Relaxed surfaces of LaCu2Al10 (Fmmm)

Miller indices refer to the conventional cell with roughly a = 5.2 Å, b = 12.6 Å, c = 13.4 Å. A slab's termination, or an adsorbate's site, needn't be the most stable one. Unless it was free, the lattice is the bulk crystal's, which may come from another functional.

A (001) slab (40 Al, 8 Cu and 4 La atoms), relaxed in r2SCAN:
52
Lattice="6.7456 0 0 2.8105 9.5233 0 0 0 29.2007" pbc="T T F"
Al 3.271 0.092 8.023
Al 7.193 7.175 8.084
La 9.499 9.48 8.107
Al 4.549 1.952 9.445
Al 7.105 2.927 9.406
Al 2.534 6.539 9.492
Al 4.989 7.615 9.507
Al 6.664 5.508 10.218
Al 1.984 0.887 10.342
Al 2.886 3.934 10.25
Al 7.53 8.747 10.399
Cu 6.255 1.185 11.267
Cu 5.313 3.555 11.261
Cu 4.259 5.958 11.295
Cu 3.295 8.318 11.307
Al 1.037 3.207 12.124
Al 3.792 1.58 12.185
Al 8.523 6.281 12.15
Al 5.756 7.93 12.201
Al 1.277 0.523 13.009
Al 3.534 4.232 12.965
Al 6.052 5.274 12.96
Al 8.318 9.003 13.045
Al 3.384 0.001 14.6
Al 2.413 2.399 14.6
La 5.804 2.417 14.6
Al 1.421 4.76 14.6
La 3.783 7.101 14.6
Al 7.165 7.122 14.6
Al 1.277 0.523 16.191
Al 3.534 4.232 16.235
Al 6.052 5.274 16.241
Al 8.318 9.003 16.156
Al 3.792 1.58 17.016
Al 5.756 7.93 16.999
Al 1.037 3.207 17.077
Al 8.523 6.281 17.051
Cu 6.255 1.185 17.934
Cu 5.313 3.555 17.94
Cu 4.259 5.958 17.906
Cu 3.295 8.318 17.893
Al 7.53 8.747 18.802
Al 1.984 0.887 18.858
Al 2.886 3.934 18.95
Al 6.664 5.508 18.983
Al 2.534 6.539 19.709
Al 4.989 7.615 19.693
Al 4.549 1.952 19.756
Al 7.105 2.927 19.795
Al 7.193 7.175 21.116
La 9.499 9.48 21.093
Al 3.271 0.092 21.178

A (001) slab (20 Al, 4 Cu and 2 La atoms), relaxed in r2SCAN with the first 11 atoms held:
26
Lattice="5.1522 0 0 2.5761 6.2343 0 0 0 27.5603" pbc="T T F"
Cu 1.288 0 11.21
Cu 3.864 0 11.21
Al 2.576 2.157 12.153
Al 5.152 4.077 12.153
Al 5.152 1.365 12.96
Al 2.576 4.869 12.96
La 2.576 0 14.6
Al 1.288 3.117 14.6
Al 3.864 3.117 14.6
Al 5.152 1.365 16.241
Al 2.576 4.869 16.241
Al 1.288 3.117 7.835
Al 3.864 3.117 7.835
La 0 0 8.017
Al 2.576 1.348 9.453
Al 5.152 4.886 9.453
Al 5.152 2.166 10.291
Al 2.576 4.068 10.291
Al 2.576 2.176 17.06
Al 5.152 4.058 17.06
Cu 1.305 0 17.925
Cu 3.847 0 17.925
Al 5.152 2.095 18.991
Al 2.576 4.139 18.991
Al 2.576 1.408 19.708
Al 5.152 4.826 19.708

A (011) slab (30 Al, 6 Cu and 3 La atoms), relaxed in r2SCAN with the first 13 atoms held:
39
Lattice="5.1522 0 0 0 9.2109 0 0 0 28.1684" pbc="T T F"
Al 2.576 2.903 12.409
Al 0 4.033 12.447
La 0 0.772 12.515
Al 0 6.721 12.583
Al 2.576 7.851 12.62
Al 2.576 5.332 13.86
Al 2.576 0.488 14.63
Al 1.288 2.881 14.809
Al 3.864 2.881 14.809
Cu 1.288 7.487 14.809
Cu 3.864 7.487 14.809
Al 0 5.275 14.989
Al 0 0.43 15.759
Al 0 7.955 7.772
Al 2.576 9.049 7.935
Al 0 3.603 7.973
La 2.576 5.796 8.015
Al 2.576 2.489 8.06
Al 0 1.116 9.212
Al 0 5.46 10.002
Al 1.283 7.891 10.221
Al 3.869 7.891 10.221
Cu 1.28 3.254 10.263
Cu 3.873 3.254 10.263
Al 2.576 1.064 10.456
Al 2.576 5.427 11.166
La 2.576 5.004 16.959
Al 0 7.127 17.03
Al 2.576 1.735 17.112
Al 2.576 8.244 17.053
Al 0 2.895 17.18
Al 0 0.384 18.552
Cu 1.34 2.557 19.247
Cu 3.812 2.557 19.247
Al 0 4.67 19.355
Al 2.576 0.337 19.516
Al 1.299 7.074 19.459
Al 3.853 7.074 19.459
Al 2.576 4.626 20.234

A (113) slab (40 Al, 8 Cu and 4 La atoms), relaxed in r2SCAN with the first 21 atoms held:
52
Lattice="6.7456 0 0 2.9513 9.8483 0 0 0 28.4821" pbc="T T F"
Al 3.961 1.171 11.962
Al 5.929 7.994 12.233
Al 8.435 6.688 12.361
Al 4.213 5.931 13.079
La 1.968 3.453 13.169
Al 5.34 3.453 13.169
Cu 3.443 8.378 13.169
Al 6.468 0.975 13.26
Al 2.245 0.219 13.977
Al 7.703 8.761 14.106
Al 6.719 5.736 14.377
Al 4.357 1.727 14.808
Cu 2.459 6.651 14.808
Al 4.945 7.566 15.24
Al 3.961 4.541 15.511
Al 6.468 3.234 15.639
La 0 0 16.447
Al 3.373 0 16.447
Al 2.245 2.478 16.357
Cu 1.476 4.924 16.447
Al 7.452 7.37 16.538
Al 1.102 2.854 8.038
Al 8.342 8.951 8.296
Cu 3.475 3.745 8.503
Al 5.846 4.506 8.745
Al 0.742 0.42 9.038
Al 4.87 1.708 8.957
Al 7.264 6.982 9.659
Al 6.147 9.454 9.762
La 3.921 6.973 9.881
Al 1.704 4.568 9.99
Cu 2.451 2.04 10.13
Al 6.733 2.446 10.825
Al 4.192 3.764 10.816
Al 8.704 9.249 11.088
Al 6.339 5.257 11.517
Cu 1.483 0.251 11.574
Al 3.223 6.637 17.264
Al 5.724 5.288 17.37
Al 4.765 2.31 17.633
Cu 7.245 3.225 18.039
Al 5.369 8.101 18.197
Al 2.958 4.104 18.53
Al 1.947 1.025 18.787
Al 7.41 9.655 19.054
Cu 6.289 1.418 19.534
La 7.68 6.346 19.609
Al 3.136 8.748 19.574
Al 4.264 6.229 19.764
Al 5.63 3.905 19.914
Al 3.833 2.073 20.368
Al 1.349 3.055 20.522

A (111) slab (30 Al, 6 Cu and 3 La atoms), relaxed in r2SCAN with the first 15 atoms held:
39
Lattice="6.7456 0 0 0.9838 7.1862 0 0 0 28.7413" pbc="T T F"
Al 7.452 6.6 11.936
Al 3.961 3.613 12.313
Al 3.229 6.255 12.919
Al 4.357 0.789 12.971
Al 6.468 2.509 13.023
Cu 1.476 4.382 12.971
Al 5.736 5.15 13.629
Al 2.245 2.164 14.006
La 0 0 15.217
Al 3.373 0 15.217
Cu 0.492 3.593 15.217
Al 2.978 4.604 15.184
Al 4.752 2.582 15.251
Al 5.484 5.022 16.429
Al 1.994 2.036 16.805
Al 5.817 5.258 8.187
Al 4.216 0.694 8.396
Al 6.399 2.494 8.377
Al 1.642 4.252 8.434
Cu 3.444 6.088 8.694
Al 1.009 6.82 9.118
Al 4.093 3.662 9.369
La 1.992 1.585 10.713
Al 5.37 1.614 10.685
Al 6.728 4.172 10.747
Cu 2.445 5.106 10.786
Al 4.934 6.175 10.755
Cu 6.295 2.769 17.369
Al 1.252 4.693 17.419
Al 4.553 0.899 17.511
Al 3.364 6.39 17.507
Al 3.76 3.577 18.063
Al 0.273 0.564 18.654
Al 2.857 1.04 19.624
Cu 5.286 2.185 19.602
Al 1.022 3.004 19.606
La 5.706 5.568 19.625
Al 2.386 5.565 19.873
Al 3.512 3.351 20.828

A (012) slab (40 Al, 8 Cu and 4 La atoms), relaxed in r2SCAN with the first 21 atoms held:
52
Lattice="5.1522 0 0 2.5761 14.193 0 0 0 28.2533" pbc="T T F"
Al 5.152 10.228 12.085
La 2.576 5.477 12.287
Cu 3.864 12.573 12.287
Cu 6.44 12.573 12.287
Al 5.152 0.726 12.49
Al 5.152 3.494 13.076
Al 2.576 10.538 13.173
Al 2.576 2.413 13.407
Al 3.864 8.215 13.777
Al 6.44 8.215 13.777
Al 5.152 14.018 14.147
Al 5.152 5.892 14.381
Al 2.576 12.937 14.477
Al 5.152 1.512 15.064
Cu 1.288 3.857 15.266
Cu 3.864 3.857 15.266
La 5.152 10.954 15.266
Al 2.576 6.203 15.468
Al 2.576 8.971 16.055
Al 2.576 1.822 16.151
Al 5.152 7.89 16.385
Al 3.859 11.369 7.901
Al 6.441 11.362 7.898
Al 2.577 9.059 8.518
Al 2.577 4.836 9.075
Cu 1.347 7.108 9.469
Cu 3.808 7.109 9.47
Al 5.153 9.355 9.463
La 2.575 14.13 9.469
Al 5.153 5.094 9.882
Al 5.152 12.236 10.121
Al 2.575 11.116 10.452
Al 1.29 2.832 10.669
Al 3.863 2.832 10.668
Al 2.576 8.545 11.244
Al 2.575 0.472 11.378
Al 5.153 7.397 11.542
Al 3.865 13.667 16.754
Al 6.436 13.665 16.753
Al 5.153 5.291 17.195
Al 2.577 11.346 17.299
Al 2.578 4.3 17.539
Al 2.577 7.047 18.093
Cu 3.89 9.365 18.121
Cu 6.415 9.365 18.121
La 5.151 2.164 18.175
Al 5.153 11.701 18.477
Al 2.574 0.224 19.084
Al 5.154 7.291 19.12
Al 2.574 13.27 19.274
Al 2.576 10.639 20.019
Al 5.153 9.679 20.398
